Relaxed structures: NaSrIn3P4

One point defect at a time was put into NaSrIn3P4: In-on-Na antisite; In-on-Sr antisite; P-on-In antisite. The perfect cell has 36 atoms. Its lattice was held, and the atoms relaxed.

A neutral In-on-Na antisite in NaSrIn3P4 (P-43m), 36-atom cell, relaxed in PBE:
{"group": "I-43m", "cell": {"a": 12.687}, "sites": [["In", "2a", 0, 0, 0], ["In", "12d", 0, 0.25, 0.5], ["In", "12e", 0, 0, 0.2611], ["Na", "6b", 0, 0, 0.5], ["P", "8c", 0.1142, 0.1142, 0.1142], ["P", "24g", 0.1162, 0.3775, 0.3775], ["Sr", "8c", 0.2456, 0.2456, 0.2456]]}

A neutral In-on-Na antisite in NaSrIn3P4 (P-43m), 36-atom cell, relaxed in r2SCAN:
{"group": "I-43m", "cell": {"a": 12.585}, "sites": [["In", "2a", 0, 0, 0], ["In", "12d", 0, 0.25, 0.5], ["In", "12e", 0, 0, 0.2613], ["Na", "6b", 0, 0, 0.5], ["P", "8c", 0.114, 0.114, 0.114], ["P", "24g", 0.1156, 0.378, 0.378], ["Sr", "8c", 0.2457, 0.2457, 0.2457]]}

A neutral In-on-Sr antisite in NaSrIn3P4 (P-43m), 36-atom cell, relaxed in PBE:
{"group": "I-43m", "cell": {"a": 12.687}, "sites": [["In", "2a", 0, 0, 0], ["In", "24g", 0.0084, 0.2468, 0.2468], ["Na", "8c", 0.2398, 0.2398, 0.7602], ["P", "8c", 0.1188, 0.1188, 0.8812], ["P", "24g", 0.1273, 0.3653, 0.6347], ["Sr", "6b", 0, 0, 0.5]]}

A neutral In-on-Sr antisite in NaSrIn3P4 (P-43m), 36-atom cell, relaxed in r2SCAN:
{"group": "I-43m", "cell": {"a": 12.585}, "sites": [["In", "2a", 0, 0, 0], ["In", "24g", 0.0085, 0.2469, 0.2469], ["Na", "8c", 0.2392, 0.2392, 0.7608], ["P", "8c", 0.1186, 0.1186, 0.8814], ["P", "24g", 0.1276, 0.3646, 0.6354], ["Sr", "6b", 0, 0, 0.5]]}

A neutral P-on-In antisite in NaSrIn3P4 (P-43m), 36-atom cell, relaxed in PBE:
{"group": "I-42m", "cell": {"a": 12.687, "c": 12.687}, "sites": [["In", "2a", 0, 0, 0], ["In", "4c", 0, 0.5, 0], ["In", "16j", 0.0029, 0.249, 0.7449], ["Na", "4d", 0, 0.5, 0.25], ["Na", "4e", 0, 0, 0.2483], ["P", "2b", 0, 0, 0.5], ["P", "8i", 0.1096, 0.1096, 0.3836], ["P", "8i", 0.1199, 0.1199, 0.8679], ["P", "16j", 0.1184, 0.3772, 0.131], ["Sr", "8i", 0.2487, 0.2487, 0.4976]]}

A neutral P-on-In antisite in NaSrIn3P4 (P-43m), 36-atom cell, relaxed in r2SCAN:
{"group": "I-42m", "cell": {"a": 12.585, "c": 12.585}, "sites": [["In", "2a", 0, 0, 0], ["In", "4c", 0, 0.5, 0], ["In", "16j", 0.0017, 0.2491, 0.7459], ["Na", "4d", 0, 0.5, 0.25], ["Na", "4e", 0, 0, 0.2492], ["P", "2b", 0, 0, 0.5], ["P", "8i", 0.1115, 0.1115, 0.3803], ["P", "8i", 0.1192, 0.1192, 0.8676], ["P", "16j", 0.1184, 0.3785, 0.1312], ["Sr", "8i", 0.2493, 0.2493, 0.4979]]}
